Relaxed structures: BaAl2Ti2O8

Films of BaAl2Ti2O8 with (10-11) faces were cut to different thicknesses. Each has the bulk's composition, and bare surfaces. Indices refer to the conventional cell of the ordered crystal (P-3). The in-plane lattice was held at the bulk's, and all atoms relaxed.

BaAl2Ti2O8 (P-3), relaxed in r2SCAN+D3(BJ):
{"group": "P-3", "cell": {"a": 5.528, "c": 7.958}, "sites": [["Al", "2d", "1/3", "2/3", 0.2783], ["Ba", "1a", 0, 0, 0], ["O", "2d", "1/3", "2/3", 0.496], ["O", "6g", 0.0063, 0.4111, 0.2001], ["Ti", "2d", "1/3", "2/3", 0.7166]]}

The (10-11) surface of BaAl2Ti2O8 (P-3), 4.1 Å film, relaxed in HSE06:
13
Lattice="5.5341 0 0 -2.767 9.3461 0 0 0 16.2712" pbc="T T F"
O 0.418 6.535 6.929
O -1.705 8.52 6.882
Al -0.068 8.142 7.004
O 3.735 0.11 7.36
O -0.559 3.769 7.438
Ba 2.767 2.479 8.136
Ti 0.102 5.174 8.128
Ti 2.665 9.131 8.143
O 0.559 1.19 8.833
O 1.799 4.849 8.911
Al 2.835 6.163 9.267
O 2.349 7.77 9.342
O -1.063 5.785 9.389

The (10-11) surface of BaAl2Ti2O8 (P-3), 4.1 Å film, relaxed in PBEsol:
13
Lattice="5.5251 0 0 -2.7626 9.29 0 0 0 16.2712" pbc="T T F"
O 0.509 6.459 6.891
O -1.739 8.325 6.929
Al -0.07 8.044 7.049
O 3.696 0.123 7.342
O -0.577 3.741 7.489
Ba 2.763 2.465 8.136
Ti 0.134 5.156 8.139
Ti 2.629 9.063 8.132
O 0.577 1.189 8.783
O 1.829 4.806 8.929
Al 2.832 6.175 9.222
O -1.023 5.894 9.342
O 2.253 7.76 9.381

The (10-11) surface of BaAl2Ti2O8 (P-3), 4.1 Å film, relaxed in r2SCAN:
13
Lattice="5.5415 0 0 -2.7708 9.3277 0 0 0 16.2712" pbc="T T F"
O 0.466 6.509 6.905
O -1.722 8.437 6.902
Al -0.072 8.102 7.01
O 3.721 0.108 7.34
O -0.542 3.753 7.456
Ba 2.771 2.475 8.136
Ti 0.125 5.173 8.134
Ti 2.645 9.103 8.137
O 0.542 1.196 8.815
O 1.821 4.841 8.931
Al 2.843 6.175 9.261
O -1.048 5.84 9.369
O 2.305 7.767 9.367

The (10-11) surface of BaAl2Ti2O8 (P-3), 4.1 Å film, relaxed in r2SCAN+D3(BJ):
13
Lattice="5.5282 0 0 -2.7641 9.2867 0 0 0 16.2712" pbc="T T F"
O 0.488 6.474 6.889
O -1.724 8.376 6.919
Al -0.07 8.058 7.009
O 3.709 0.111 7.333
O -0.536 3.73 7.452
Ba 2.764 2.464 8.136
Ti 0.132 5.151 8.127
Ti 2.632 9.063 8.144
O 0.536 1.198 8.82
O 1.819 4.817 8.938
Al 2.834 6.156 9.262
O -1.04 5.838 9.352
O 2.276 7.74 9.382

The (10-11) surface of BaAl2Ti2O8 (P-3), 8.2 Å film, relaxed in HSE06:
26
Lattice="5.5341 0 0 -2.767 9.3461 0 0 0 20.3726" pbc="T T F"
O -1.651 9.028 6.587
Al -0.196 8.219 6.916
O 0.016 6.568 7.022
O 3.74 0.033 7.371
O -0.507 3.678 7.495
Ti 2.698 9.1 7.944
Ti 0.021 5.135 8.19
Ba 2.813 2.549 8.323
O 2.809 7.565 8.767
O 1.712 4.891 8.925
O 0.45 1.074 9.063
Al 2.809 6.058 9.644
O -1.089 5.424 9.655
Al -0.042 1.38 10.729
O 3.856 2.015 10.718
O 2.317 6.364 11.309
O 1.055 2.548 11.448
O 2.725 9.219 11.606
Ba -0.046 4.889 12.05
Ti 2.746 2.303 12.183
Ti 2.837 7.684 12.428
O 3.274 3.761 12.877
O -0.973 7.405 13.002
O 2.751 0.871 13.35
Al 0.196 8.565 13.456
O 1.651 7.756 13.785

The (10-11) surface of BaAl2Ti2O8 (P-3), 8.2 Å film, relaxed in PBEsol:
26
Lattice="5.5251 0 0 -2.7626 9.29 0 0 0 20.3726" pbc="T T F"
O -1.693 8.997 6.563
O -0.026 6.486 7.023
Al -0.265 8.148 6.977
O 3.676 0.016 7.456
O -0.516 3.588 7.513
Ti 2.672 9.055 7.95
Ti 0.015 5.063 8.202
Ba 2.791 2.513 8.328
O 2.878 7.51 8.756
O 1.72 4.833 8.912
O 0.47 1.076 9.07
Al 2.817 6 9.644
O -1.074 5.347 9.684
Al -0.054 1.393 10.729
O 3.837 2.046 10.689
O 2.292 6.318 11.303
O 1.043 2.561 11.46
O 2.647 9.174 11.616
Ba -0.028 4.88 12.045
Ti 2.747 2.33 12.171
Ti 2.853 7.628 12.422
O 3.278 3.806 12.859
O -0.914 7.377 12.916
O 2.788 0.908 13.349
Al 0.265 8.536 13.396
O 1.693 7.687 13.809

The (10-11) surface of BaAl2Ti2O8 (P-3), 8.2 Å film, relaxed in r2SCAN:
26
Lattice="5.5415 0 0 -2.7708 9.3277 0 0 0 20.3726" pbc="T T F"
O -1.662 9.009 6.571
Al -0.219 8.185 6.937
O 0.002 6.53 7.029
O 3.723 0.017 7.395
O -0.478 3.621 7.515
Ti 2.695 9.075 7.941
Ti 0.025 5.101 8.211
Ba 2.782 2.527 8.298
O 2.845 7.533 8.765
O 1.723 4.87 8.942
O 0.462 1.067 9.061
O -1.087 5.39 9.68
Al 2.823 6.034 9.657
Al -0.053 1.39 10.716
O 3.858 2.034 10.692
O 2.309 6.357 11.311
O 1.048 2.554 11.431
O 2.696 9.219 11.608
Ba -0.011 4.896 12.075
Ti 2.746 2.322 12.162
Ti 2.846 7.676 12.432
O 3.248 3.803 12.857
O -0.952 7.407 12.977
O 2.769 0.893 13.344
Al 0.219 8.567 13.436
O 1.662 7.742 13.802

The (10-11) surface of BaAl2Ti2O8 (P-3), 8.2 Å film, relaxed in r2SCAN+D3(BJ):
26
Lattice="5.5282 0 0 -2.7641 9.2867 0 0 0 20.3726" pbc="T T F"
O -1.674 8.972 6.566
O -0.009 6.485 7.027
Al -0.242 8.137 6.951
O 3.693 0.005 7.423
O -0.466 3.578 7.525
Ti 2.679 9.035 7.945
Ti 0.026 5.064 8.218
Ba 2.76 2.508 8.29
O 2.862 7.494 8.764
O 1.725 4.843 8.943
O 0.464 1.06 9.064
O -1.076 5.354 9.691
Al 2.825 6 9.662
Al -0.06 1.391 10.711
O 3.841 2.037 10.682
O 2.3 6.331 11.308
O 1.039 2.548 11.429
O 2.666 9.184 11.609
Ba 0.004 4.883 12.083
Ti 2.738 2.327 12.155
Ti 2.849 7.643 12.428
O 3.23 3.813 12.847
O -0.929 7.386 12.949
O 2.773 0.906 13.345
Al 0.242 8.54 13.422
O 1.674 7.705 13.806

The (10-11) surface of BaAl2Ti2O8 (P-3), 12.3 Å film, relaxed in HSE06:
39
Lattice="5.5341 0 0 -2.767 9.3461 0 0 0 24.474" pbc="T T F"
O -1.659 8.965 6.564
Al -0.193 8.191 6.923
O 0.037 6.546 7.062
O 3.738 0.019 7.353
O -0.488 3.682 7.539
Ti 2.697 9.069 7.926
Ba 2.809 2.57 8.237
Ti 0.042 5.135 8.253
O 2.803 7.56 8.795
O 1.756 4.882 8.927
O 0.475 1.07 9
O -1.058 5.449 9.714
Al 2.829 6.051 9.678
Al 0 1.391 10.661
O 3.934 2.131 10.662
O 2.292 6.335 11.341
O 1.124 2.547 11.367
O 2.758 9.248 11.547
Ti 2.767 2.189 12.067
Ba 0 4.959 12.237
Ti 2.767 7.728 12.407
O 2.776 0.669 12.927
O 3.242 3.583 13.133
O -1.124 7.37 13.107
O 1.601 7.786 13.812
Al 0 8.527 13.813
Al 2.705 3.866 14.796
O 1.058 4.469 14.76
O 3.778 5.036 15.547
O -0.475 8.848 15.474
O 2.731 2.358 15.679
Ti -0.042 4.783 16.221
Ba 2.726 7.347 16.237
Ti 2.838 0.849 16.548
O 0.488 6.236 16.935
O 4.563 0.552 17.121
O -0.037 3.372 17.412
Al 0.193 1.727 17.551
O 1.659 0.952 17.91

The (10-11) surface of BaAl2Ti2O8 (P-3), 12.3 Å film, relaxed in PBEsol:
39
Lattice="5.5251 0 0 -2.7626 9.29 0 0 0 24.474" pbc="T T F"
O -1.682 8.927 6.545
Al -0.234 8.127 6.979
O 0.016 6.472 7.078
O 3.697 0.019 7.422
O -0.494 3.605 7.568
Ti 2.687 9.023 7.933
Ba 2.799 2.532 8.247
Ti 0.044 5.07 8.279
O 2.858 7.506 8.796
O 1.772 4.82 8.92
O 0.509 1.074 9.004
Al 2.838 5.994 9.688
O -1.038 5.383 9.759
O 3.918 2.129 10.64
Al 0.003 1.394 10.662
O 2.26 6.274 11.344
O 1.112 2.569 11.378
O 2.753 9.19 11.554
Ti 2.765 2.195 12.06
Ba 0 4.929 12.237
Ti 2.76 7.663 12.414
O 2.772 0.668 12.92
O 3.265 3.584 13.13
O -1.112 7.289 13.096
O 1.607 7.729 13.834
Al -0.003 8.464 13.812
O 1.038 4.475 14.715
Al 2.687 3.865 14.786
O -0.509 8.784 15.47
O 3.753 5.038 15.554
O 2.667 2.352 15.678
Ti -0.044 4.788 16.195
Ba 2.726 7.326 16.227
Ti 2.839 0.835 16.541
O 0.494 6.253 16.906
O 4.59 0.549 17.052
O -0.016 3.386 17.396
Al 0.234 1.731 17.495
O 1.682 0.931 17.929

The (10-11) surface of BaAl2Ti2O8 (P-3), 12.3 Å film, relaxed in r2SCAN:
39
Lattice="5.5415 0 0 -2.7708 9.3277 0 0 0 24.474" pbc="T T F"
O -1.668 8.944 6.553
Al -0.209 8.161 6.941
O 0.028 6.513 7.065
O 3.726 0.011 7.374
O -0.464 3.627 7.552
Ti 2.695 9.045 7.926
Ba 2.784 2.547 8.22
Ti 0.044 5.102 8.267
O 2.824 7.53 8.8
O 1.762 4.859 8.942
O 0.492 1.062 9.001
O -1.062 5.415 9.73
Al 2.836 6.025 9.691
O 3.94 2.131 10.642
Al -0.001 1.391 10.655
O 1.121 2.554 11.354
O 2.293 6.309 11.351
O 2.76 9.235 11.552
Ti 2.771 2.19 12.053
Ba 0 4.949 12.237
Ti 2.77 7.708 12.421
O 2.781 0.663 12.922
O 3.249 3.59 13.123
O -1.121 7.344 13.12
O 1.601 7.767 13.832
Al 0.001 8.507 13.819
O 1.062 4.483 14.744
Al 2.705 3.873 14.783
O 3.78 5.039 15.532
O -0.492 8.836 15.473
O 2.718 2.368 15.674
Ti -0.044 4.796 16.208
Ba 2.758 7.351 16.254
Ti 2.846 0.853 16.548
O 0.464 6.271 16.922
O 4.587 0.559 17.1
O -0.028 3.385 17.409
Al 0.209 1.737 17.533
O 1.668 0.954 17.921

The (10-11) surface of BaAl2Ti2O8 (P-3), 12.3 Å film, relaxed in r2SCAN+D3(BJ):
39
Lattice="5.5282 0 0 -2.7641 9.2867 0 0 0 24.474" pbc="T T F"
O -1.675 8.9 6.558
Al -0.222 8.114 6.959
O 0.023 6.468 7.072
O 3.703 0.004 7.401
O -0.452 3.584 7.565
Ti 2.683 9.002 7.938
Ba 2.76 2.526 8.212
Ti 0.043 5.063 8.279
O 2.826 7.489 8.812
O 0.501 1.052 9.01
O 1.758 4.826 8.956
O -1.058 5.377 9.744
Al 2.831 5.989 9.707
O 3.92 2.119 10.629
Al -0.006 1.387 10.657
O 1.108 2.551 11.359
O 2.284 6.273 11.362
O 2.75 9.194 11.557
Ti 2.761 2.184 12.045
Ba 0 4.927 12.237
Ti 2.767 7.671 12.429
O 2.778 0.66 12.917
O 3.244 3.582 13.112
O -1.108 7.304 13.115
O 1.608 7.736 13.845
Al 0.006 8.468 13.817
O 1.058 4.477 14.73
Al 2.698 3.866 14.767
O 3.77 5.028 15.518
O -0.501 8.802 15.464
O 2.702 2.366 15.662
Ti -0.043 4.791 16.195
Ba 2.768 7.329 16.262
Ti 2.845 0.853 16.536
O 0.452 6.27 16.909
O 4.589 0.564 17.073
O -0.023 3.387 17.402
Al 0.222 1.74 17.515
O 1.675 0.954 17.916
